Relaxed structures from a DFT study of these cases:
- solid Sn(C8H4F13S)4 (C8H4F13S has SMILES FC(F)(F)C(F)(F)C(F)(F)C(F)(F)C(F)(F)C(F)(F)CC[S-]); molecular crystal, 2 formula units per primitive cell
- gaseous Sn(C8H4F13S)4 (C8H4F13S has SMILES FC(F)(F)C(F)(F)C(F)(F)C(F)(F)C(F)(F)C(F)(F)CC[S-]); 2 formula units per primitive cell

They can include metastable forms, forms that only their symmetry keeps from distorting, and reference structures, such as a clean host or a free molecule. Many lattices were held, and may come from another functional.

The crystal (Sn(C8H4F13S)4), relaxed in rev-vdW-DF2 with the lattice free:
{"group": "C2/c", "cell": {"a": 46.477, "b": 5.258, "c": 20.259, "beta": 93.82}, "sites": [["C", "8f", 0.0206, 0.0319, 0.4078], ["C", "8f", 0.0479, 0.1294, 0.9189], ["C", "8f", 0.0502, 0.2447, 0.9874], ["C", "8f", 0.063, 0.0775, 0.689], ["C", "8f", 0.0772, 0.4136, 0.0064], ["C", "8f", 0.0848, 0.0695, 0.7489], ["C", "8f", 0.1073, 0.2801, 0.0068], ["C", "8f", 0.1111, 0.0828, 0.2326], ["C", "8f", 0.1338, 0.4517, 0.0299], ["C", "8f", 0.1346, 0.1035, 0.291], ["C", "8f", 0.1635, 0.3102, 0.0346], ["C", "8f", 0.1645, 0.2085, 0.2718], ["C", "8f", 0.1859, 0.2761, 0.3324], ["C", "8f", 0.1902, 0.4828, 0.0536], ["C", "8f", 0.2175, 0.3272, 0.3137], ["C", "8f", 0.2382, 0.4373, 0.3706], ["F", "8f", 0.0268, 0.4042, 0.9953], ["F", "8f", 0.0489, 0.0593, 0.0357], ["F", "8f", 0.0738, 0.4879, 0.5679], ["F", "8f", 0.077, 0.3891, 0.4618], ["F", "8f", 0.103, 0.3278, 0.2135], ["F", "8f", 0.1068, 0.0724, 0.0471], ["F", "8f", 0.1111, 0.2004, 0.9435], ["F", "8f", 0.1239, 0.0254, 0.6799], ["F", "8f", 0.124, 0.2576, 0.3386], ["F", "8f", 0.1296, 0.4494, 0.5908], ["F", "8f", 0.1351, 0.3539, 0.4854], ["F", "8f", 0.1387, 0.1344, 0.8174], ["F", "8f", 0.1598, 0.4224, 0.2344], ["F", "8f", 0.1631, 0.1243, 0.0816], ["F", "8f", 0.1678, 0.2015, 0.975], ["F", "8f", 0.176, 0.4885, 0.3625], ["F", "8f", 0.1772, 0.0284, 0.2349], ["F", "8f", 0.1864, 0.079, 0.3763], ["F", "8f", 0.1889, 0.4231, 0.6153], ["F", "8f", 0.1921, 0.3222, 0.5107], ["F", "8f", 0.2142, 0.3382, 0.0515], ["F", "8f", 0.2169, 0.4964, 0.2624], ["F", "8f", 0.2293, 0.333, 0.8908], ["F", "8f", 0.2294, 0.1044, 0.2943], ["F", "8f", 0.2353, 0.0369, 0.6525], ["F", "8f", 0.2402, 0.2769, 0.423], ["H", "8f", 0.001, 0.0864, 0.9053], ["H", "8f", 0.0189, 0.1711, 0.4479], ["H", "8f", 0.0482, 0.2861, 0.8827], ["H", "8f", 0.0529, 0.1099, 0.1794], ["H", "8f", 0.0671, 0.0115, 0.9132], ["H", "8f", 0.0736, 0.1319, 0.6442], ["H", "8f", 0.0753, 0.0197, 0.2915], ["H", "8f", 0.092, 0.2628, 0.7628], ["S", "8f", 0.0216, 0.2253, 0.3326], ["S", "8f", 0.0351, 0.3226, 0.6961], ["Sn", "4e", 0, 0.0683, 0.75]]}

A free molecule (32 C, 52 F, 16 H, 4 S and 1 Sn atoms), relaxed in rev-vdW-DF2:
105
pbc="F F F"
H 4.196 -0.239 0.318
H 2.749 -0.879 1.123
H 1.35 -3.89 -0.978
H 1.834 -2.215 -1.336
H -1.69 2.56 0.804
H -1.913 2.77 2.558
H -3.705 1.219 -1.625
H -3.087 0.35 -0.205
H 3.783 2.027 1.375
H 2.374 1.358 2.238
H -0.21 -1.935 -2.8
H -0.716 -3.595 -2.4
H 0.544 3.255 2.817
H 0.779 3.069 1.062
H -2.57 -1.656 -1.65
H -3.127 -0.765 -3.09
F 5.924 2.185 9.412
F 6.044 4.213 8.566
F 7.874 3.16 9.182
F -3.219 -5.022 -8.98
F -4.962 -5.79 -7.878
F -3.107 -6.956 -7.937
F 4.99 8.827 3.559
F 5.852 7.623 5.185
F 3.911 8.603 5.464
F -8.373 -7.16 -2.253
F -7.412 -7.198 -4.233
F -9.564 -6.789 -4.056
F 7.269 1.124 7.331
F 7.778 3.14 6.55
F -3.432 -5.786 -5.526
F -3.901 -3.831 -6.475
F 3.586 5.956 5.089
F 4.952 5.972 3.336
F -8.34 -4.523 -4.615
F -8.969 -4.534 -2.484
F 5.479 0.23 2.465
F 3.677 -0.434 3.584
F 2.094 -2.658 -3.887
F 1.446 -4.729 -3.453
F -0.894 4.997 0.392
F -1.178 5.276 2.569
F -4.857 -1.618 -0.4
F -5.615 -0.436 -2.122
F 4.46 2.076 7.123
F 5.323 3.693 5.874
F -0.907 -5.616 -7.056
F -1.458 -3.486 -7.355
F 2.06 7.989 3.574
F 3.292 7.338 1.845
F -6.24 -5.509 -1.945
F -5.811 -4.906 -4.036
F 4.952 2.875 3.321
F 3.314 2.071 4.593
F 1.085 -4.02 -6.011
F -0.002 -2.169 -5.432
F 0.47 7.079 1.49
F 1.698 5.506 0.511
F -4.167 -3.675 -2.039
F -4.666 -2.474 -3.847
F 5.355 0.171 5.568
F 6.811 1.502 4.548
F -0.97 -5.42 -4.429
F -2.052 -3.482 -4.473
F 1.091 5.59 3.991
F 2.643 4.599 2.753
F -6.94 -3.104 -1.211
F -7.222 -2.394 -3.294
S 2.257 0.666 -0.712
S -0.061 -2.388 0.191
S -0.797 0.724 2.137
S -1.337 1.106 -1.741
C 6.652 3.005 8.626
C -3.612 -5.707 -7.882
C 4.702 7.975 4.57
C -8.358 -6.594 -3.478
C 3.213 0.037 0.726
C 0.972 -2.891 -1.24
C -1.192 2.479 1.781
C -2.994 0.447 -1.297
C 3.357 1.109 1.806
C 0.159 -2.94 -2.533
C 0.053 3.364 1.838
C -3.267 -0.879 -2.005
C 6.824 2.408 7.191
C -3.154 -4.966 -6.583
C 4.012 6.687 4.016
C -8.087 -5.057 -3.387
C 4.248 0.646 2.943
C 0.978 -3.454 -3.699
C -0.283 4.825 1.62
C -4.675 -1.38 -1.748
C 5.516 2.42 6.328
C -1.636 -4.577 -6.554
C 2.8 6.962 3.061
C -6.627 -4.685 -2.964
C 4.513 1.765 3.995
C 0.248 -3.47 -5.082
C 0.937 5.801 1.612
C -4.989 -2.689 -2.532
C 5.565 1.436 5.106
C -1.108 -4.248 -5.115
C 1.861 5.723 2.872
C -6.467 -3.197 -2.486
Sn 0.016 0.028 -0.042

A free molecule (32 C, 52 F, 16 H, 4 S and 1 Sn atoms), relaxed in rev-vdW-DF2:
105
pbc="F F F"
H 0.277 2.926 -3.266
H -0.936 1.645 -3.498
H -4.532 6.146 -0.853
H -2.995 5.347 -1.255
H -4.632 -0.684 -2.669
H -4.652 -1.073 -4.404
H -2.036 -0.262 -0.594
H -2.976 -1.264 0.524
H 1.362 1.573 -1.422
H 0.162 0.293 -1.646
H -3.418 3.653 0.6
H -4.919 4.486 1.006
H -2.208 -1.628 -4.35
H -2.1 -1.097 -2.663
H -2.572 0.418 2.37
H -1.718 1.476 1.217
F 7.235 -3.375 -2.25
F 7.748 -2.39 -4.149
F 7.294 -4.535 -4.117
F -2.61 3.2 8.055
F -0.453 3.291 7.669
F -1.645 1.643 6.835
F 2.589 -6.264 -1.05
F 2.837 -5.552 1.017
F 3.176 -4.179 -0.657
F 5.138 -0.285 0.549
F 4.967 -2.298 1.423
F 6.424 -0.873 2.231
F 4.765 -4.166 -3.446
F 5.296 -2.873 -5.175
F -0.756 3.711 5.081
F -2.027 5.119 6.243
F 0.834 -3.618 0.518
F 0.252 -5.761 0.549
F 4.151 -1.286 3.805
F 4.557 0.788 3.116
F 2.156 1.404 -4.031
F 0.808 -0.367 -4.048
F -2.025 6.065 0.899
F -3.911 6.627 1.923
F -3.825 -2.878 -1.733
F -4.027 -3.5 -3.857
F -0.85 -1.59 2.125
F 0.15 -0.303 0.618
F 4.744 -2.161 -1.753
F 5.797 -0.796 -3.148
F -2.833 2.196 4.402
F -4.178 3.219 5.832
F 1.11 -4.05 -2.416
F -0.05 -5.899 -2.034
F 2.638 0.744 1.33
F 2.424 -1.467 1.429
F 3.584 0.42 -1.976
F 2.154 -1.254 -1.676
F -1.739 5.766 3.447
F -1.82 3.794 2.426
F -1.226 -3.958 -3.901
F -2.579 -5.227 -2.674
F -0.555 0.397 4.021
F 0.394 1.717 2.515
F 2.75 -2.39 -3.955
F 3.761 -0.588 -4.759
F -4.172 5.472 4.485
F -4.606 3.704 3.22
F -0.723 -2.475 -1.444
F -1.788 -4.123 -0.401
F 2.08 0.618 4.25
F 1.368 -1.438 3.813
S -1.248 2.893 -1.42
S -4.959 4.093 -1.946
S -3.642 1.039 -4.068
S -4.248 0.655 -0.111
C 6.975 -3.337 -3.577
C -1.65 2.961 7.136
C 2.421 -5.207 -0.221
C 5.187 -0.995 1.699
C -0.264 2.113 -2.763
C -3.994 5.187 -0.83
C -4.027 -0.686 -3.587
C -2.686 -0.229 0.29
C 0.705 1.094 -2.166
C -3.912 4.638 0.594
C -2.772 -1.546 -3.408
C -1.952 0.428 1.46
C 5.458 -3.057 -3.831
C -1.878 3.821 5.848
C 0.913 -4.802 -0.157
C 4.14 -0.45 2.725
C 1.574 0.447 -3.225
C -3.141 5.549 1.534
C -3.153 -2.939 -2.944
C -0.642 -0.276 1.758
C 4.892 -1.815 -3.065
C -3.112 3.395 4.993
C 0.232 -4.651 -1.562
C 2.682 -0.343 2.159
C 2.712 -0.425 -2.615
C -2.569 4.878 2.828
C -2.009 -3.992 -2.771
C 0.194 0.41 2.872
C 3.516 -1.308 -3.627
C -3.612 4.391 3.878
C -1.085 -3.799 -1.524
C 1.585 -0.206 3.272
Sn -3.521 2.143 -1.905
